Relaxed structures: Pnma MoO3(100) on Fddd RuAl2(001)

4 cells of MoO3(100) on 3 of RuAl2(001), with [001] along [010]; the film is strained by +2.1% and −4.4% in the plane and +2.9% along its normal. The learned potential PET-MAD placed the film on the substrate, for up to three pairs of terminations. DFT then relaxed up to 6 Å on each side of the interface, with the rest of the substrate held and the rest of the film rigid, and the same atoms of each slab alone.

The strained slab of Pnma MoO3(100) alone (24 Mo and 72 O atoms), relaxed in r2SCAN+rVV10:
96
Lattice="6.8574 4.0471 0 -7.0114 4.0471 0 0 0 33.6" pbc="T T F"
O -1.179 2.35 6.61
O 2.251 4.374 6.61
O -2.968 5.386 6.609
O 0.457 7.408 6.608
Mo -1.346 2.251 8.266
Mo 2.083 4.275 8.266
Mo -3.137 5.286 8.265
Mo 0.291 7.311 8.264
O 0.595 3.395 8.466
O -4.625 4.407 8.466
O 4.023 5.42 8.466
O -1.197 6.432 8.463
O -0.128 0.924 8.88
O 3.3 2.947 8.88
O -1.92 3.959 8.88
O 1.509 5.983 8.879
O -1.079 2.402 10.702
O 2.348 4.424 10.704
O -2.871 5.436 10.704
O 0.558 7.46 10.704
O 1.625 1.953 11.104
O -3.595 2.964 11.104
O 5.054 3.975 11.104
O -0.166 4.986 11.103
Mo 0.142 1.076 11.313
Mo 3.571 3.099 11.313
Mo -1.649 4.111 11.313
Mo 1.779 6.135 11.313
O -0.022 0.981 12.974
O 3.407 3.004 12.974
O -1.813 4.016 12.974
O 1.616 6.04 12.974
O 0.801 3.511 13.624
O -4.419 4.523 13.624
O 4.23 5.535 13.624
O -0.991 6.547 13.624
Mo -2.475 1.595 15.289
Mo 0.953 3.619 15.289
Mo -4.267 4.631 15.289
Mo -0.838 6.654 15.289
O -1.008 2.498 15.502
O 2.421 4.522 15.502
O -2.799 5.533 15.502
O 0.63 7.557 15.502
O 1.522 1.916 15.895
O -3.698 2.927 15.895
O 4.95 3.939 15.895
O -0.27 4.951 15.895
O 0.68 3.463 17.706
O -4.54 4.475 17.706
O 4.109 5.487 17.706
O -1.111 6.498 17.706
O -0.223 0.861 18.099
O 3.206 2.884 18.099
O -2.015 3.896 18.099
O 1.414 5.919 18.099
Mo 1.249 1.755 18.312
Mo -3.971 2.767 18.312
Mo 4.678 3.779 18.312
Mo -0.542 4.791 18.312
O 1.406 1.858 19.976
O -3.814 2.87 19.976
O 4.835 3.882 19.976
O -0.385 4.894 19.976
O -1.202 2.365 20.628
O 2.227 4.388 20.628
O -2.993 5.4 20.628
O 0.435 7.424 20.628
Mo -1.349 2.276 22.291
Mo 2.079 4.299 22.291
Mo -3.141 5.311 22.291
Mo 0.288 7.335 22.291
O 0.6 3.429 22.519
O -4.62 4.44 22.519
O 4.028 5.452 22.519
O -1.192 6.464 22.519
O -0.132 0.949 22.905
O 3.297 2.973 22.905
O -1.923 3.984 22.905
O 1.506 6.008 22.905
O -1.083 2.433 24.791
O 2.346 4.457 24.791
O -2.874 5.468 24.791
O 0.554 7.492 24.791
O 1.616 1.981 25.199
O -3.604 2.993 25.199
O 5.045 4.004 25.199
O -0.175 5.016 25.199
Mo 0.13 1.102 25.41
Mo 3.559 3.125 25.41
Mo -1.661 4.137 25.41
Mo 1.768 6.161 25.41
O -0.032 1.007 27.065
O 3.397 3.03 27.065
O -1.823 4.042 27.065
O 1.605 6.066 27.065
